Relaxed surfaces of NaCu3O4 (Pm-3n)

Miller indices refer to the conventional cell with roughly a = 5.5 Å. A slab's termination, or an adsorbate's site, needn't be the most stable one. Unless it was free, the lattice is the bulk crystal's, which may come from another functional.

A (211) slab (24 Cu, 8 Na and 32 O atoms), relaxed in r2SCAN:
64
Lattice="7.6427 0 0 0 9.3604 0 0 0 23.6451" pbc="T T F"
O 1.795 3.885 7.558
O 5.848 8.565 7.558
Cu 6.637 0.685 8.168
Cu 1.006 5.366 8.168
Na 3.821 4.626 8.306
Na 3.822 9.306 8.306
O 7.577 2.272 8.388
O 0.066 6.953 8.388
Cu 1.825 2.309 8.499
Cu 5.818 6.989 8.499
O 3.692 2.299 8.616
O 3.952 6.979 8.616
Cu 6.838 3.826 9.113
Cu 0.805 8.506 9.113
O 1.855 0.648 9.435
O 5.788 5.328 9.435
O 5.645 0.797 9.77
O 1.998 5.478 9.77
Cu 4.69 2.338 10.21
Cu 2.953 7.018 10.21
Na 7.634 1.543 10.727
O 3.824 3.893 10.698
Na 0.009 6.223 10.727
O 3.818 8.573 10.698
O 0.058 3.879 10.834
Cu 1.946 3.873 10.77
Cu 5.697 8.553 10.77
O 7.585 8.56 10.834
Cu 2.854 0.744 11.177
Cu 4.789 5.424 11.177
O 1.906 2.271 11.79
O 5.736 6.951 11.79
O 5.728 2.409 11.855
O 1.915 7.09 11.855
Cu 6.675 3.936 12.468
Cu 0.968 8.616 12.468
O 3.879 0.801 12.811
O 3.764 5.481 12.811
O 0.003 0.787 12.947
Cu 5.768 0.807 12.875
Na 3.813 3.137 12.918
Cu 1.875 5.487 12.875
O 7.64 5.467 12.947
Na 3.83 7.818 12.918
Cu 0.869 2.342 13.435
Cu 6.774 7.023 13.435
O 1.823 3.883 13.875
O 5.82 8.563 13.875
O 5.676 4.032 14.21
O 1.967 8.713 14.21
Cu 3.017 0.854 14.532
Cu 4.626 5.534 14.532
O 7.513 2.381 15.029
O 0.13 7.062 15.029
Cu 5.647 2.371 15.146
Cu 1.996 7.052 15.146
Na 0 0.055 15.339
O 3.755 2.408 15.257
Na 0 4.735 15.339
O 3.888 7.088 15.257
Cu 2.816 3.995 15.477
Cu 4.827 8.675 15.477
O 5.616 0.795 16.087
O 2.027 5.475 16.087

A (211) slab with F added as an adsorbate (24 Cu, 1 F, 8 Na and 32 O atoms, net moment 0.5 μB), relaxed in r2SCAN with the first 34 atoms held:
65
Lattice="7.6427 0 0 0 9.3604 0 0 0 23.6451" pbc="T T F"
O 1.795 3.885 6.308
O 5.848 8.565 6.308
Cu 6.637 0.685 6.918
Cu 1.006 5.366 6.918
O 7.577 2.272 7.138
Na 3.821 4.626 7.056
O 0.066 6.953 7.138
Na 3.822 9.306 7.056
Cu 1.825 2.309 7.249
Cu 5.818 6.989 7.249
O 3.692 2.299 7.366
O 3.952 6.979 7.366
Cu 6.838 3.826 7.863
Cu 0.805 8.506 7.863
O 1.855 0.648 8.185
O 5.788 5.328 8.185
O 5.645 0.797 8.52
O 1.998 5.478 8.52
Cu 4.69 2.338 8.96
Cu 2.953 7.018 8.96
O 3.824 3.893 9.448
O 3.818 8.573 9.448
Na 7.634 1.543 9.477
Cu 1.946 3.873 9.52
Na 0.009 6.223 9.477
Cu 5.697 8.553 9.52
O 0.058 3.879 9.584
O 7.585 8.56 9.584
Cu 2.854 0.744 9.927
Cu 4.789 5.424 9.927
O 1.906 2.271 10.54
O 5.736 6.951 10.54
O 5.728 2.409 10.605
O 1.915 7.09 10.605
Cu 6.676 3.93 11.186
Cu 0.967 8.627 11.211
O 3.881 0.803 11.555
Cu 5.765 0.81 11.622
O 3.789 5.494 11.644
O 7.638 0.797 11.69
Na 3.796 3.14 11.653
Cu 1.876 5.49 11.653
O 7.628 5.461 11.69
Na 3.831 7.814 11.659
Cu 0.86 2.346 12.186
Cu 6.769 7.023 12.167
O 1.817 3.87 12.621
O 5.822 8.565 12.615
O 5.651 3.96 12.792
O 1.942 8.749 12.94
Cu 3.011 0.871 13.269
Cu 4.655 5.49 13.332
O 0.121 7.093 13.735
O 7.502 2.39 13.766
Cu 1.969 7.071 13.839
Cu 5.634 2.383 13.86
O 3.828 7.128 13.904
O 3.737 2.423 13.995
Na 7.628 0.066 14.114
Cu 2.77 4.001 14.224
Cu 4.812 8.667 14.208
Na 7.481 4.801 14.288
O 5.585 0.8 14.807
O 1.984 5.502 14.782
F 5.404 5.248 14.977

A (211) slab with F added as an adsorbate (24 Cu, 1 F, 8 Na and 32 O atoms, net moment 1.1 μB), relaxed in r2SCAN with the first 34 atoms held:
65
Lattice="7.6427 0 0 0 9.3604 0 0 0 23.6451" pbc="T T F"
O 1.795 3.885 6.308
O 5.848 8.565 6.308
Cu 6.637 0.685 6.918
Cu 1.006 5.366 6.918
O 7.577 2.272 7.138
Na 3.821 4.626 7.056
O 0.066 6.953 7.138
Na 3.822 9.306 7.056
Cu 1.825 2.309 7.249
Cu 5.818 6.989 7.249
O 3.692 2.299 7.366
O 3.952 6.979 7.366
Cu 6.838 3.826 7.863
Cu 0.805 8.506 7.863
O 1.855 0.648 8.185
O 5.788 5.328 8.185
O 5.645 0.797 8.52
O 1.998 5.478 8.52
Cu 4.69 2.338 8.96
Cu 2.953 7.018 8.96
O 3.824 3.893 9.448
O 3.818 8.573 9.448
Na 7.634 1.543 9.477
Cu 1.946 3.873 9.52
Na 0.009 6.223 9.477
Cu 5.697 8.553 9.52
O 0.058 3.879 9.584
O 7.585 8.56 9.584
Cu 2.854 0.744 9.927
Cu 4.789 5.424 9.927
O 1.906 2.271 10.54
O 5.736 6.951 10.54
O 5.728 2.409 10.605
O 1.915 7.09 10.605
Cu 6.692 3.926 11.193
Cu 0.958 8.624 11.21
O 3.89 0.789 11.546
Cu 5.771 0.809 11.618
O 3.787 5.493 11.582
O 0.002 0.807 11.689
Na 3.805 3.142 11.655
O 0.004 5.456 11.689
Cu 1.89 5.483 11.657
Na 3.83 7.811 11.658
Cu 0.879 2.345 12.217
Cu 6.766 7.012 12.173
O 5.825 8.563 12.612
O 1.834 3.875 12.704
O 5.71 3.995 12.833
O 1.92 8.731 12.932
Cu 2.99 0.856 13.241
Cu 4.64 5.502 13.313
O 7.509 2.365 13.792
O 0.094 7.069 13.762
Cu 1.956 7.066 13.844
O 3.748 2.396 13.908
Cu 5.64 2.378 13.856
O 3.834 7.127 13.928
Na 7.618 0.052 14.118
Na 7.561 4.726 14.182
Cu 4.792 8.687 14.189
Cu 2.894 4.042 14.252
O 5.575 0.808 14.803
O 1.956 5.511 14.766
F 4.56 4.649 15.102
